Relaxed structures from a DFT study of an ordered monolayer of the carboxylic acid C5H10O2 (R-COOH → RCOO* + ½ H2, R = butyl) on bare Co(0001)

They can include metastable forms, forms that only their symmetry keeps from distorting, and reference structures, such as a clean host or a free molecule. Many lattices were held, and may come from another functional. Learned potentials proposed many of the starting structures, and made any amorphous part.

A slab (10 C, 28 Co, 18 H and 4 O atoms, net moment 45.8 μB), relaxed in rev-vdW-DF2 with the first 14 atoms held:
60
Lattice="-8.6217 -2.1333 0 0 -4.2666 0 0 0 30" pbc="T T F"
Co -6.158 -4.978 1
Co -3.695 -4.978 1
Co -7.39 -2.844 1
Co -4.927 -2.844 1
Co -2.463 -2.844 1
Co 0 -2.844 1
Co -1.232 -0.711 1
Co -7.39 -5.689 3.001
Co -6.158 -3.556 3.001
Co -3.695 -3.555 3.001
Co -1.232 -3.555 3.001
Co -4.927 -1.422 3.001
Co -2.463 -1.422 3.001
Co 0 -1.422 3.001
Co -8.6 -4.983 5.007
Co -3.676 -4.964 5.048
Co -4.921 -2.863 5.044
Co -7.361 -2.829 5.045
Co -2.487 -2.831 5.037
Co -1.236 -0.723 5.006
Co -6.171 -4.967 5.054
Co -8.619 -3.553 6.909
Co -1.212 -3.552 6.878
Co -4.908 -1.424 6.911
Co -7.42 -5.687 7.036
Co -6.151 -3.556 7.044
Co -2.422 -1.413 7.012
Co -3.674 -3.55 7.064
O -1.94 -1.073 8.899
O -7.521 -5.566 9.016
O -6.14 -3.78 8.982
O -3.387 -3.61 9.034
C -2.486 -4.357 9.531
C -6.689 -4.769 9.572
H -1.088 -3.34 10.673
H -5.317 -1.458 10.8
C -1.922 -4.036 10.893
C -6.196 -5.066 10.969
H -1.458 -0.682 11.3
H -5.805 -4.13 11.397
H -7.588 -2.384 11.444
H -3.338 -2.501 11.455
C -7.162 -5.754 11.928
C -2.872 -3.397 11.905
H -8.011 -5.081 12.143
H -3.697 -4.096 12.134
H -5.639 -2.566 13.003
H -1.331 -2.317 12.964
C -2.14 -3.034 13.199
C -6.465 -1.87 13.235
H -1.637 -3.937 13.589
H -5.985 -5.24 13.67
H -7.918 -3.376 13.859
H -3.52 -1.514 13.947
C -7.389 -2.501 14.275
C -3.032 -2.442 14.288
H -8.152 -6.051 14.62
H -3.828 -3.147 14.581
H -6.827 -2.84 15.16
H -2.45 -2.203 15.192

A slab (10 C, 28 Co, 18 H and 4 O atoms, net moment 45.8 μB), relaxed in rev-vdW-DF2 with the first 14 atoms held:
60
Lattice="-8.6217 -2.1333 0 0 -4.2666 0 0 0 30" pbc="T T F"
Co -6.158 -4.978 1
Co -3.695 -4.978 1
Co -7.39 -2.844 1
Co -4.927 -2.844 1
Co -2.463 -2.844 1
Co 0 -2.844 1
Co -1.232 -0.711 1
Co -7.39 -5.689 3.001
Co -6.158 -3.556 3.001
Co -3.695 -3.555 3.001
Co -1.232 -3.555 3.001
Co -4.927 -1.422 3.001
Co -2.463 -1.422 3.001
Co 0 -1.422 3.001
Co -8.606 -4.978 5.041
Co -6.151 -4.993 5.045
Co -3.714 -4.969 5.045
Co -2.459 -2.861 5.016
Co -7.388 -2.828 5.034
Co -4.899 -2.83 5.038
Co -1.225 -0.709 5.003
Co -6.162 -3.525 6.907
Co -2.457 -1.457 6.89
Co -0.015 -1.421 6.947
Co -7.381 -5.642 7.046
Co -3.67 -3.556 7.01
Co -1.216 -3.593 6.966
Co -4.923 -1.408 7.054
O -0.862 -0.499 8.681
O -3.545 -3.654 8.963
O -4.875 -1.211 9.01
O -7.608 -5.721 9.081
C -8.5 -2.264 9.457
C -4.262 -4.513 9.576
H -7.714 -3.78 10.637
C -8.408 -2.933 10.804
H -0.765 -1.249 11.04
C -4.469 -4.33 11.062
H -5.363 -3.679 11.151
H -3.005 -2.761 11.294
H -4.744 -5.304 11.5
H -6.963 -5.821 11.611
H -2.426 -4.361 11.768
C -3.303 -3.69 11.813
C -7.894 -2.049 11.939
H -0.002 -3.378 12.14
H -6.899 -3.635 13.008
C -7.64 -2.845 13.22
C -3.658 -3.4 13.271
H -4.527 -2.717 13.3
H -8.565 -3.374 13.512
H -2.158 -1.854 13.59
H -3.992 -4.333 13.763
H -6.236 -5.706 14.133
H -1.642 -3.48 14.097
C -2.502 -2.791 14.059
C -7.155 -1.992 14.392
H -7.911 -5.514 14.689
H -2.79 -2.559 15.097
H -6.933 -2.615 15.273

A slab (10 C, 28 Co, 18 H and 4 O atoms, net moment 45.9 μB), relaxed in rev-vdW-DF2 with the first 14 atoms held:
60
Lattice="-8.6217 -2.1333 0 0 -4.2666 0 0 0 30" pbc="T T F"
Co -6.158 -4.978 1
Co -3.695 -4.978 1
Co -7.39 -2.844 1
Co -4.927 -2.844 1
Co -2.463 -2.844 1
Co 0 -2.844 1
Co -1.232 -0.711 1
Co -7.39 -5.689 3.001
Co -6.158 -3.556 3.001
Co -3.695 -3.555 3.001
Co -1.232 -3.555 3.001
Co -4.927 -1.422 3.001
Co -2.463 -1.422 3.001
Co 0 -1.422 3.001
Co -8.608 -4.976 5.043
Co -3.697 -4.974 5.005
Co -2.461 -2.858 5.003
Co -4.932 -2.843 5.047
Co -1.221 -0.708 5.002
Co -6.171 -4.96 5.073
Co -7.369 -2.826 5.073
Co -2.459 -1.491 6.895
Co -4.894 -1.419 6.946
Co -0.026 -1.421 6.944
Co -3.689 -3.594 6.964
Co -1.231 -3.594 6.955
Co -7.392 -5.634 7.072
Co -6.152 -3.5 7.074
O -3.919 -4.596 8.689
O -0.995 -0.363 8.657
O -7.69 -5.708 9.14
O -5.876 -3.575 9.131
C -4.914 -4.312 9.483
C -0.024 -0.057 9.476
H -5.743 -5.669 10.84
C -4.876 -4.984 10.834
H -1.018 -1.321 10.847
C -0.094 -0.721 10.827
H -7.861 -3.556 10.85
H -3.963 -1.333 10.868
H -7.735 -5.603 12.033
C -0.05 -4.057 12.043
H -5.848 -3.447 12.023
H -4.079 -3.347 12.017
H -0.878 -3.328 11.983
C -4.926 -4.056 12.053
H -1.101 -1.17 13.322
C -0.162 -0.585 13.345
H -5.697 -5.585 13.367
C -4.866 -4.857 13.355
H -7.969 -3.464 13.38
H -3.939 -1.195 13.357
C -4.916 -4.007 14.623
C -0.13 -3.999 14.613
H -0.965 -3.28 14.633
H -7.814 -5.557 14.688
H -5.844 -3.413 14.675
H -4.069 -3.303 14.669
H -4.874 -4.637 15.526
H -0.208 -0.361 15.514

A slab (5 C, 16 Co, 9 H and 2 O atoms, net moment 26.6 μB), relaxed in rev-vdW-DF2 with the first 8 atoms held:
32
Lattice="-4.9267 0 0 0 -4.2666 0 0 0 30" pbc="T T F"
Co -2.463 -2.844 1
Co 0 -2.844 1
Co -3.695 -0.711 1
Co -1.232 -0.711 1
Co -3.695 -3.555 3.001
Co -1.232 -3.555 3.001
Co -2.463 -1.422 3.001
Co 0 -1.422 3.001
Co -2.472 -2.851 5.019
Co -4.904 -2.827 5.05
Co -1.215 -0.721 5.019
Co -3.712 -0.696 5.056
Co -1.227 -3.552 6.911
Co -2.465 -1.428 6.913
Co -3.658 -3.556 7.035
Co -0.03 -1.418 7.054
O -3.541 -3.777 8.985
O -0.124 -1.193 9.017
C -4.324 -0.315 9.596
C -4.437 -0.176 11.097
H -0.28 -3.664 11.265
H -2.722 -3.151 11.282
H -4.844 -1.116 11.507
H -2.394 -0.58 11.667
C -3.139 -4.039 11.793
C -3.347 -3.741 13.278
H -4.095 -2.935 13.382
H -1.613 -2.444 13.524
H -3.783 -0.361 13.776
H -1.313 -4.143 13.957
C -2.062 -3.336 13.995
H -2.246 -3.098 15.054

A slab (5 C, 16 Co, 9 H and 2 O atoms, net moment 26.9 μB), relaxed in rev-vdW-DF2 with the first 8 atoms held:
32
Lattice="2.4633 4.2666 0 -4.9267 0 0 0 0 30" pbc="T T F"
Co -2.463 1.422 1
Co 0 1.422 1
Co -1.232 3.555 1
Co 1.232 3.555 1
Co -3.695 0.711 3.001
Co -1.232 0.711 3.001
Co -2.463 2.844 3.001
Co 0 2.844 3.001
Co -2.477 1.417 5.03
Co -1.217 3.562 5.042
Co 1.223 3.55 5.023
Co 0.011 1.433 5.05
Co -1.252 0.71 6.911
Co -2.466 2.837 6.922
Co -3.716 0.7 7.043
Co 0.006 2.852 7.044
O -4.062 0.65 8.982
O 0.082 2.765 9.006
C 0.376 1.663 9.583
C 0.061 1.553 11.058
H -1.039 1.652 11.139
H -2.32 3.672 11.152
H 0.471 2.447 11.561
H -3.3 0.196 11.673
C -4.402 0.267 11.729
H -1.043 0.248 13.216
C 0.061 0.177 13.184
H -2.335 2.271 13.357
H 0.434 1.053 13.745
H -0.853 3.087 13.899
C -1.953 3.163 13.88
H -2.308 3.119 14.922

A slab (5 C, 16 Co, 9 H and 2 O atoms, net moment 26.9 μB), relaxed in rev-vdW-DF2 with the first 8 atoms held:
32
Lattice="2.4633 4.2666 0 -4.9267 0 0 0 0 30" pbc="T T F"
Co -2.463 1.422 1
Co 0 1.422 1
Co -1.232 3.555 1
Co 1.232 3.555 1
Co -3.695 0.711 3.001
Co -1.232 0.711 3.001
Co -2.463 2.844 3.001
Co 0 2.844 3.001
Co -2.475 1.428 5.035
Co 0.007 1.421 5.025
Co 1.234 3.543 5.027
Co -1.234 3.572 5.047
Co -1.231 0.675 6.913
Co -3.696 0.739 7.028
Co -2.438 2.843 7.001
Co -0.001 2.831 6.955
O -1.356 2.62 8.712
O -3.624 0.575 9.059
C -1.078 3.647 9.466
H -0.115 2.354 10.824
H -1.328 0.294 10.898
C -0.634 3.326 10.871
C -2.219 0.12 11.53
H -1.55 3.155 11.47
H -2.759 1.084 11.558
H 1.189 2.999 12.892
C 0.664 3.971 12.941
H 0.016 0.909 13.067
C -0.909 0.729 13.639
H -0.24 3.793 13.553
H -1.426 1.697 13.745
H -0.621 0.394 14.648

A slab (5 C, 20 Co, 9 H and 2 O atoms, net moment 32.9 μB), relaxed in rev-vdW-DF2 with the first 10 atoms held:
36
Lattice="-6.1583 -2.1333 0 0 -4.2666 0 0 0 30" pbc="T T F"
Co -3.695 -4.978 1
Co -4.927 -2.844 1
Co -2.463 -2.844 1
Co 0 -2.844 1
Co -1.232 -0.711 1
Co -4.927 -5.689 3.001
Co -3.695 -3.555 3.001
Co -1.232 -3.555 3.001
Co -2.463 -1.422 3.001
Co 0 -1.422 3.001
Co -3.677 -4.987 5.032
Co -0.012 -2.854 5.032
Co -4.924 -2.847 5.008
Co -2.438 -2.831 5.072
Co -1.251 -0.697 5.059
Co -4.923 -5.694 6.934
Co -6.131 -3.552 6.923
Co -3.708 -3.559 6.931
Co -1.196 -3.552 7.063
Co -2.49 -1.421 7.062
O -1.057 -3.301 9.013
O -2.543 -1.598 9.021
C -1.744 -2.402 9.613
H -0.003 -0.742 10.837
H -5.535 -4.521 11.025
C -1.542 -2.246 11.1
C -0.141 -1.683 11.402
H -2.32 -1.57 11.491
H -1.661 -3.23 11.585
H -4.53 -2.059 12.647
H -3.913 -3.705 12.906
C -6.09 -3.56 12.895
C -4.703 -2.995 13.202
H -0.708 -0.726 13.256
H -0.086 -2.366 13.457
H -4.577 -2.78 14.275

A slab (5 C, 20 Co, 9 H and 2 O atoms, net moment 32.9 μB), relaxed in rev-vdW-DF2 with the first 10 atoms held:
36
Lattice="-6.1583 -2.1333 0 0 -4.2666 0 0 0 30" pbc="T T F"
Co -3.695 -4.978 1
Co -4.927 -2.844 1
Co -2.463 -2.844 1
Co 0 -2.844 1
Co -1.232 -0.711 1
Co -4.927 -5.689 3.001
Co -3.695 -3.555 3.001
Co -1.232 -3.555 3.001
Co -2.463 -1.422 3.001
Co 0 -1.422 3.001
Co -6.153 -4.983 5.007
Co -4.907 -2.857 5.032
Co -1.241 -0.719 5.028
Co -3.668 -4.967 5.057
Co -2.478 -2.832 5.065
Co -4.952 -5.689 6.921
Co -1.219 -3.558 6.928
Co -0.001 -1.427 6.931
Co -3.722 -3.554 7.052
Co -2.432 -1.42 7.057
O -3.893 -3.284 8.996
O -2.418 -1.572 9.017
C -3.234 -2.365 9.598
H -5.055 -4.961 10.684
H -5.663 -2.345 10.904
C -3.506 -2.166 11.066
C -4.926 -5.88 11.285
H -2.758 -1.469 11.472
H -3.402 -3.134 11.587
H -0.596 -1.975 12.416
H -1.204 -3.622 12.691
C -5.192 -5.584 12.762
C -0.435 -2.895 13.002
H -4.437 -4.863 13.13
H -5.046 -2.239 13.355
H -0.606 -2.656 14.063

A slab (5 C, 20 Co, 9 H and 2 O atoms, net moment 32.8 μB), relaxed in rev-vdW-DF2 with the first 10 atoms held:
36
Lattice="-6.1583 -2.1333 0 0 -4.2666 0 0 0 30" pbc="T T F"
Co -3.695 -4.978 1
Co -4.927 -2.844 1
Co -2.463 -2.844 1
Co 0 -2.844 1
Co -1.232 -0.711 1
Co -4.927 -5.689 3.001
Co -3.695 -3.555 3.001
Co -1.232 -3.555 3.001
Co -2.463 -1.422 3.001
Co 0 -1.422 3.001
Co -3.688 -4.962 5.03
Co -2.478 -2.856 5.033
Co -0.002 -2.832 5.021
Co -1.212 -0.722 5.029
Co -4.92 -2.863 5.064
Co -4.926 -5.68 6.909
Co -1.229 -3.552 6.928
Co -2.468 -1.411 6.932
Co -0.021 -1.419 7.047
Co -3.676 -3.546 7.082
O -6.083 -3.467 8.998
O -3.823 -3.409 9.055
C -4.97 -3.353 9.619
H -0.518 -3.852 11.011
C -5.026 -3.113 11.113
H -4.219 -2.402 11.364
H -0.999 -1.24 11.358
H -4.752 -4.061 11.616
C -0.232 -0.481 11.595
H -1.938 -3.033 12.962
C -0.262 -0.154 13.087
H -5.654 -5.789 13.313
H -2.405 -4.696 13.378
C -1.635 -3.923 13.538
H -6.137 -3.183 13.671
H -1.644 -3.655 14.606
